Relaxed structures from a DFT study of Hf on Ge's site in GeO2 (P42/mnm)

They can include metastable forms and reference structures, such as a clean host or a free molecule. Learned potentials proposed many of the starting structures, and made any amorphous part.

A periodic cell (Ge47HfO96), relaxed in HSE06:
144
Lattice="0 8.8155 8.5845 8.8155 0 -8.5845 0 8.8155 -8.5845" pbc="T T T"
O 7.456 7.456 -14.299
O 7.967 5.269 -12.877
Ge 6.616 6.617 -12.869
O 5.268 7.967 -12.877
O 7.958 9.672 -12.834
Ge 8.811 4.41 -11.448
O 7.463 7.464 -11.433
Ge 4.409 8.812 -11.448
O 5.755 10.166 -11.44
O 7.464 11.876 -11.44
O 7.958 5.256 -10.01
Ge 6.609 6.609 -10.012
O 5.255 7.958 -10.01
O 3.557 9.674 -10.02
O 7.959 9.672 -10.003
Ge 6.606 11.025 -10.012
O 5.262 12.369 -10.023
O 7.957 14.074 -10.02
O 7.482 3.029 -8.584
Ge 4.407 4.408 -8.584
O 5.754 5.754 -8.584
O 3.028 7.483 -8.584
O 7.461 7.462 -8.584
Ge 4.404 8.818 -8.584
O 5.753 10.169 -8.584
O 7.462 11.877 -8.584
Ge 8.813 13.227 -8.584
O 5.258 3.557 -7.155
O 3.556 5.259 -7.155
O 7.958 5.256 -7.157
Ge 6.609 6.609 -7.156
O 5.255 7.958 -7.157
O 7.959 9.672 -7.165
Ge 6.606 11.025 -7.156
Ge 6.596 2.22 -7.128
Ge 2.219 6.596 -7.128
O 3.557 9.674 -7.148
Ge 2.241 11.058 -7.14
O 5.262 12.369 -7.145
O 7.957 14.074 -7.148
Ge 6.573 15.389 -7.14
O 7.918 0.897 -7.006
O 0.897 7.919 -7.006
O 5.726 1.373 -5.702
O 3.058 3.059 -5.724
O 7.442 3.089 -5.702
Ge 4.407 4.408 -5.715
Ge 8.811 4.41 -5.72
O 1.372 5.727 -5.702
O 5.757 5.757 -5.724
O 3.089 7.443 -5.702
O 7.463 7.464 -5.735
Ge 0 8.816 -5.651
Ge 4.409 8.812 -5.72
O 1.359 10.175 -5.715
O 5.755 10.166 -5.728
O 3.065 11.881 -5.709
O 7.464 11.876 -5.728
Ge 4.407 13.223 -5.721
O 5.749 14.566 -5.709
Ge 6.605 2.21 -4.281
O 5.258 3.557 -4.287
O 3.556 5.259 -4.287
O 7.966 5.269 -4.291
Ge 2.209 6.606 -4.281
Ge 6.616 6.617 -4.299
O 5.268 7.967 -4.291
O 3.546 9.664 -4.293
O 7.958 9.672 -4.334
Ge 2.199 11.015 -4.285
Ge 6.605 11.025 -4.303
O 0.848 12.362 -4.293
O 5.258 12.372 -4.296
O 3.556 14.075 -4.296
O 0.856 7.959 -4.25
O 3.065 3.066 -2.874
Ge 4.407 4.408 -2.862
O 1.35 5.756 -2.855
O 5.749 5.75 -2.874
O 3.059 7.465 -2.855
O 7.456 7.456 -2.869
Ge 4.406 8.819 -2.863
O 5.726 10.189 -2.881
O 3.058 11.874 -2.86
O 7.442 11.905 -2.881
Ge 0.003 13.222 -2.863
Ge 4.407 13.223 -2.868
O 1.372 14.542 -2.881
O 5.757 14.573 -2.86
O 3.089 16.258 -2.881
Ge -0.001 8.816 -2.832
O 1.351 10.168 -2.848
O 7.918 9.713 -1.578
O 0.897 16.734 -1.578
Ge 6.596 11.035 -1.455
Ge 2.219 15.412 -1.455
Ge 2.241 2.242 -1.443
O 0.858 3.558 -1.436
O 3.553 5.263 -1.438
Ge 2.209 6.607 -1.428
Ge 6.573 6.574 -1.443
O 0.855 7.96 -1.418
O 5.258 7.957 -1.436
O 3.559 9.673 -1.426
Ge 2.206 11.022 -1.427
O 0.857 12.376 -1.426
O 5.258 12.372 -1.428
O 3.556 14.074 -1.428
Hf 0 0 0.001
O 1.434 1.435 0.001
O 3.094 3.095 0.001
Ge 0.002 4.404 0.001
Ge 4.407 4.408 0.001
O 5.72 5.721 0.001
O 1.353 5.754 0.001
O 7.381 7.381 0.001
O 3.061 7.462 0.001
Ge 0 8.816 0.001
Ge 4.411 8.814 0.001
O 5.787 10.149 0.001
O 1.353 10.169 0.001
O 3.061 11.877 0.001
O 1.332 14.603 0
O 0.858 3.558 1.437
O 3.553 5.263 1.439
Ge 2.209 6.607 1.429
O 0.855 7.96 1.419
O 5.258 7.957 1.437
O 3.559 9.673 1.427
Ge 2.206 11.022 1.428
O 0.857 12.376 1.427
Ge 0 8.816 2.833
O 1.351 10.168 2.849
O 1.35 5.756 2.856
O 3.059 7.465 2.856
Ge 4.406 8.819 2.864
Ge 0.003 13.222 2.864
Ge 2.209 6.606 4.282
O 0.856 7.959 4.251
O 3.546 9.664 4.294
Ge 2.199 11.015 4.286
O 0.848 12.362 4.294
Ge 0 8.816 5.652
O 1.359 10.175 5.716

A periodic cell (Ge47HfO96), relaxed in DD-r2SCAN (24.9% exact exchange):
144
Lattice="0 8.7384 8.5328 8.7384 0 -8.5328 0 8.7384 -8.5328" pbc="T T T"
O 7.393 7.394 -14.212
O 7.894 5.226 -12.799
Ge 6.558 6.559 -12.791
O 5.225 7.895 -12.799
O 7.886 9.59 -12.757
Ge 8.734 4.372 -11.379
O 7.4 7.401 -11.363
Ge 4.37 8.735 -11.379
O 5.702 10.075 -11.371
O 7.401 11.774 -11.371
Ge 6.551 6.552 -9.951
O 3.524 9.592 -9.96
Ge 6.548 10.928 -9.952
O 5.218 12.258 -9.962
O 7.884 13.953 -9.96
O 7.885 5.213 -9.95
O 5.212 7.886 -9.95
O 7.887 9.59 -9.942
Hf 8.737 0.001 -8.532
O 7.419 3.005 -8.532
Ge 4.368 4.37 -8.532
O 5.701 5.702 -8.532
O 3.004 7.42 -8.532
O 7.399 7.4 -8.532
Ge 4.365 8.741 -8.532
O 5.7 10.078 -8.532
O 7.399 11.776 -8.532
Ge 8.735 13.112 -8.532
Ge 6.537 2.201 -7.084
O 5.214 3.524 -7.112
O 3.523 5.215 -7.112
O 7.885 5.213 -7.114
Ge 2.2 6.538 -7.085
Ge 6.551 6.552 -7.113
O 5.212 7.886 -7.114
O 3.524 9.592 -7.104
O 7.887 9.59 -7.122
Ge 6.548 10.928 -7.112
Ge 2.222 10.962 -7.096
O 5.218 12.258 -7.101
O 7.884 13.953 -7.104
Ge 6.514 15.254 -7.096
O 7.845 0.893 -6.959
O 0.892 7.846 -6.959
O 5.672 1.359 -5.668
O 3.034 3.035 -5.689
O 7.379 3.066 -5.667
Ge 4.368 4.369 -5.68
Ge 8.734 4.372 -5.685
O 1.358 5.673 -5.668
O 5.703 5.704 -5.689
O 3.065 7.38 -5.668
O 7.4 7.401 -5.7
Ge 4.37 8.735 -5.685
O 1.344 10.084 -5.679
O 5.702 10.075 -5.693
O 3.041 11.78 -5.674
O 7.401 11.774 -5.693
Ge 4.368 13.108 -5.686
O 5.696 14.436 -5.674
Ge -0.001 8.739 -5.616
Ge 6.548 2.19 -4.255
O 5.215 3.523 -4.261
O 3.522 5.216 -4.261
O 7.894 5.226 -4.265
Ge 2.189 6.549 -4.255
Ge 6.558 6.559 -4.273
O 5.225 7.895 -4.265
O 3.512 9.582 -4.267
O 7.886 9.59 -4.307
Ge 2.179 10.919 -4.258
Ge 6.548 10.929 -4.276
O 0.843 12.252 -4.266
O 5.215 12.262 -4.27
O 3.522 13.954 -4.27
O 0.851 7.887 -4.224
O 3.041 3.042 -2.857
O 5.696 5.697 -2.857
O 7.393 7.394 -2.852
O 5.672 10.097 -2.864
O 7.379 11.804 -2.864
Ge 4.368 13.108 -2.851
O 1.358 14.412 -2.864
O 3.065 16.119 -2.864
Ge 4.368 4.369 -2.845
O 1.335 5.703 -2.838
O 3.035 7.403 -2.838
Ge -0.001 8.739 -2.814
Ge 4.366 8.742 -2.846
O 1.337 10.076 -2.831
O 3.034 11.773 -2.842
Ge 0.003 13.106 -2.846
O 5.703 14.443 -2.842
O 7.845 9.632 -1.572
O 0.892 16.584 -1.572
Ge 2.222 2.223 -1.435
O 0.853 3.525 -1.427
O 3.518 5.219 -1.43
Ge 2.189 6.549 -1.419
Ge 6.515 6.516 -1.435
O 0.85 7.888 -1.409
O 5.213 7.885 -1.427
O 3.525 9.591 -1.417
Ge 2.186 10.926 -1.418
Ge 6.537 10.94 -1.447
O 0.852 12.265 -1.417
O 5.214 12.262 -1.419
O 3.523 13.954 -1.419
Ge 2.2 15.276 -1.446
O 1.423 1.424 0.001
O 3.07 3.071 0.001
Ge 0.002 4.366 0.001
Ge 4.368 4.369 0.001
O 1.338 5.701 0.001
O 5.667 5.668 0.001
O 7.314 7.315 0.001
O 3.037 7.4 0.001
Ge -0.001 8.739 0.001
Ge 4.372 8.736 0.001
O 1.338 10.077 0.001
O 5.733 10.058 0.001
O 3.036 11.776 0.001
O 1.318 14.472 0.001
O 0.853 3.525 1.429
O 3.518 5.219 1.431
Ge 2.189 6.549 1.421
O 0.85 7.888 1.411
O 5.213 7.885 1.429
O 3.525 9.591 1.418
Ge 2.186 10.926 1.42
O 0.852 12.265 1.419
O 1.335 5.703 2.84
O 3.035 7.403 2.84
Ge -0.001 8.739 2.816
Ge 4.366 8.742 2.848
O 1.337 10.076 2.832
Ge 0.003 13.106 2.848
O 0.851 7.887 4.225
Ge 2.189 6.549 4.256
O 3.512 9.582 4.268
Ge 2.179 10.919 4.26
O 0.843 12.252 4.268
Ge -0.001 8.739 5.617
O 1.344 10.084 5.681

A periodic cell (Ge47HfO96), relaxed in r2SCAN:
144
Lattice="0 8.8232 8.6103 8.8232 0 -8.6103 0 8.8232 -8.6103" pbc="T T T"
O 7.464 7.465 -14.342
O 7.972 5.275 -12.916
Ge 6.622 6.623 -12.908
O 5.274 7.974 -12.916
O 7.964 9.682 -12.874
Ge 8.819 4.413 -11.482
O 7.471 7.472 -11.467
Ge 4.412 8.82 -11.482
O 5.759 10.174 -11.474
O 7.472 11.887 -11.474
O 3.558 9.683 -10.05
O 5.267 12.378 -10.053
O 7.963 14.088 -10.05
O 7.963 5.262 -10.04
Ge 6.614 6.615 -10.042
O 5.261 7.964 -10.04
O 7.965 9.681 -10.033
Ge 6.611 11.035 -10.042
O 7.489 3.033 -8.609
Ge 4.411 4.412 -8.61
O 5.758 5.758 -8.61
O 3.031 7.491 -8.609
O 7.469 7.47 -8.609
Hf 0 8.822 -8.61
Ge 4.407 8.825 -8.609
O 5.757 10.177 -8.609
O 7.469 11.889 -8.609
Ge 8.821 13.239 -8.61
O 5.264 3.559 -7.176
O 3.558 5.265 -7.177
O 7.963 5.262 -7.179
Ge 6.614 6.615 -7.177
O 5.26 7.964 -7.179
O 3.558 9.683 -7.169
O 7.965 9.681 -7.186
Ge 6.611 11.034 -7.177
Ge 2.243 11.067 -7.162
O 5.267 12.378 -7.167
O 7.963 14.088 -7.169
Ge 6.579 15.403 -7.162
Ge 6.602 2.221 -7.149
Ge 2.22 6.602 -7.149
O 7.925 0.898 -7.03
O 0.898 7.926 -7.029
O 7.47 7.472 -5.752
O 5.73 1.373 -5.72
O 3.061 3.062 -5.74
O 7.449 3.094 -5.719
Ge 4.411 4.412 -5.732
Ge 8.819 4.414 -5.737
O 1.372 5.73 -5.72
O 5.76 5.761 -5.74
O 3.092 7.45 -5.719
Ge -0.001 8.824 -5.669
Ge 4.412 8.82 -5.737
O 1.358 10.183 -5.732
O 5.759 10.174 -5.745
O 3.068 11.893 -5.726
O 7.471 11.887 -5.745
Ge 4.411 13.235 -5.738
O 5.754 14.578 -5.726
Ge 6.611 2.212 -4.293
O 5.264 3.559 -4.3
O 3.558 5.265 -4.3
O 7.973 5.275 -4.303
Ge 2.211 6.612 -4.293
Ge 6.621 6.623 -4.311
O 0.858 7.965 -4.264
O 5.274 7.973 -4.303
O 3.547 9.674 -4.305
O 7.964 9.682 -4.345
Ge 2.2 11.025 -4.298
Ge 6.611 11.035 -4.315
O 0.849 12.372 -4.306
O 5.264 12.382 -4.309
O 3.558 14.088 -4.309
O 3.068 3.069 -2.882
Ge 4.411 4.412 -2.87
O 1.35 5.76 -2.864
O 5.753 5.754 -2.882
O 3.063 7.473 -2.864
O 7.464 7.465 -2.876
Ge 4.409 8.827 -2.872
Ge 8.822 8.824 -2.939
O 1.351 10.175 -2.857
O 5.729 10.197 -2.889
O 3.062 11.886 -2.868
O 7.449 11.917 -2.889
Ge 0.003 13.233 -2.872
Ge 4.411 13.235 -2.877
O 1.373 14.553 -2.889
O 5.76 14.585 -2.868
O 3.093 16.273 -2.889
Ge -0.001 8.824 -2.841
O 7.925 9.722 -1.578
O 0.898 16.749 -1.58
Ge 6.602 11.044 -1.459
Ge 2.221 15.426 -1.459
Ge 2.243 2.244 -1.447
O 0.859 3.559 -1.44
O 3.554 5.268 -1.442
Ge 2.21 6.612 -1.432
Ge 6.579 6.58 -1.447
O 0.857 7.966 -1.422
O 5.264 7.964 -1.44
O 3.561 9.683 -1.43
Ge 2.208 11.032 -1.431
O 0.858 12.385 -1.43
O 5.264 12.382 -1.432
O 3.558 14.088 -1.432
O 1.433 1.434 0.001
O 3.097 3.099 0.001
Ge 0.001 4.408 0.001
Ge 4.411 4.412 0.001
O 5.724 5.725 0.001
O 1.353 5.758 0.001
O 7.389 7.39 0.001
O 3.065 7.47 0.001
Ge -0.001 8.823 0.001
Ge 4.414 8.822 0.001
O 1.353 10.177 0.001
O 5.79 10.156 0.001
O 3.064 11.888 0.001
O 1.332 14.615 0.001
O 0.859 3.559 1.441
O 3.554 5.269 1.444
Ge 2.21 6.612 1.434
O 0.857 7.966 1.424
O 5.264 7.964 1.442
O 3.561 9.683 1.432
Ge 2.207 11.031 1.433
O 0.859 12.385 1.432
Ge -0.001 8.823 2.842
O 1.35 5.759 2.865
O 3.063 7.473 2.865
Ge 4.409 8.827 2.873
O 1.351 10.175 2.859
Ge 0.003 13.233 2.873
Ge 2.211 6.612 4.295
O 0.858 7.965 4.265
O 3.548 9.674 4.307
Ge 2.2 11.024 4.3
O 0.849 12.372 4.307
O 1.358 10.182 5.734
